Relaxed structures from a DFT study of gaseous Sc(MeCp)3; name: tris(methylcyclopentadienyl)scandium

They can include metastable forms and fragments. An ion may have rearranged or come apart. Learned potentials proposed many of the starting structures.

The neutral form of Sc(MeCp)3 (18 C, 21 H and 1 Sc atoms, singlet), relaxed in ωB97X-D3(BJ):
40
pbc="F F F"
Sc 0.702 0.112 0.041
C 0.015 0.894 -2.237
C -0.665 1.776 -1.352
C -2.158 1.883 -1.196
C 0.317 2.588 -0.742
C 1.591 2.167 -1.179
C 1.402 1.135 -2.134
H -0.471 0.174 -2.893
H -2.594 2.509 -1.993
H -2.434 2.339 -0.234
H -2.642 0.895 -1.256
H 0.122 3.37 -0.011
H 2.549 2.591 -0.873
H 2.191 0.625 -2.685
C -0.321 1.468 1.881
C -0.615 0.124 2.243
C -1.99 -0.48 2.335
C 0.609 -0.485 2.598
C 1.655 0.438 2.385
C 1.074 1.664 1.97
H -1.065 2.214 1.605
H -2.648 -0.109 1.532
H -1.957 -1.578 2.267
H -2.471 -0.224 3.294
H 0.729 -1.517 2.924
H 2.718 0.257 2.552
H 1.614 2.586 1.761
C 0.377 -2.351 0.359
C -0.069 -2.115 -0.971
C -1.477 -2.3 -1.471
C 1.071 -1.785 -1.737
C 2.194 -1.738 -0.884
C 1.769 -2.122 0.414
H -0.26 -2.673 1.181
H -1.659 -1.727 -2.392
H -1.68 -3.36 -1.696
H -2.217 -1.979 -0.719
H 1.07 -1.549 -2.8
H 3.217 -1.496 -1.178
H 2.408 -2.22 1.29

The cation of Sc(MeCp)3 (18 C, 21 H and 1 Sc atoms, charge +1, doublet), relaxed in ωB97X-D3(BJ):
40
pbc="F F F"
Sc 0.687 0.109 0.042
C 0.011 0.877 -2.24
C -0.673 1.713 -1.337
C -2.166 1.83 -1.191
C 0.315 2.506 -0.684
C 1.605 2.109 -1.142
C 1.422 1.126 -2.124
H -0.464 0.21 -2.958
H -2.572 2.503 -1.962
H -2.449 2.243 -0.212
H -2.661 0.855 -1.314
H 0.111 3.332 -0.005
H 2.556 2.543 -0.832
H 2.206 0.664 -2.722
C -0.319 1.484 1.872
C -0.626 0.146 2.187
C -2.003 -0.448 2.294
C 0.608 -0.496 2.498
C 1.673 0.434 2.315
C 1.105 1.664 1.956
H -1.052 2.264 1.677
H -2.675 -0.058 1.514
H -1.982 -1.545 2.217
H -2.452 -0.196 3.268
H 0.71 -1.507 2.888
H 2.732 0.237 2.487
H 1.643 2.599 1.81
C 0.369 -2.349 0.371
C -0.089 -2.078 -0.932
C -1.489 -2.28 -1.442
C 1.052 -1.696 -1.697
C 2.195 -1.675 -0.845
C 1.785 -2.105 0.425
H -0.242 -2.75 1.178
H -1.681 -1.695 -2.353
H -1.654 -3.34 -1.691
H -2.24 -2.001 -0.686
H 1.061 -1.527 -2.772
H 3.214 -1.432 -1.146
H 2.432 -2.269 1.285

The anion of Sc(MeCp)3 (18 C, 21 H and 1 Sc atoms, charge -1, doublet), relaxed in ωB97X-D3(BJ):
40
pbc="F F F"
Sc 0.722 0.103 0.038
C 0.009 0.96 -2.33
C -0.646 1.809 -1.401
C -2.135 1.937 -1.215
C 0.36 2.584 -0.77
C 1.626 2.182 -1.266
C 1.402 1.185 -2.248
H -0.491 0.236 -2.975
H -2.568 2.714 -1.871
H -2.39 2.204 -0.177
H -2.644 0.986 -1.445
H 0.188 3.341 -0.006
H 2.595 2.579 -0.96
H 2.175 0.65 -2.801
C -0.302 1.518 1.987
C -0.61 0.167 2.293
C -1.99 -0.43 2.378
C 0.615 -0.473 2.609
C 1.673 0.457 2.45
C 1.097 1.698 2.081
H -1.032 2.275 1.698
H -2.683 0.077 1.687
H -1.984 -1.499 2.113
H -2.413 -0.345 3.397
H 0.725 -1.519 2.895
H 2.735 0.259 2.603
H 1.645 2.614 1.859
C 0.35 -2.467 0.345
C -0.106 -2.168 -0.965
C -1.52 -2.31 -1.465
C 1.037 -1.824 -1.73
C 2.178 -1.86 -0.891
C 1.75 -2.278 0.393
H -0.289 -2.767 1.176
H -1.74 -1.584 -2.263
H -1.712 -3.319 -1.875
H -2.245 -2.138 -0.653
H 1.03 -1.545 -2.783
H 3.203 -1.627 -1.185
H 2.384 -2.381 1.274
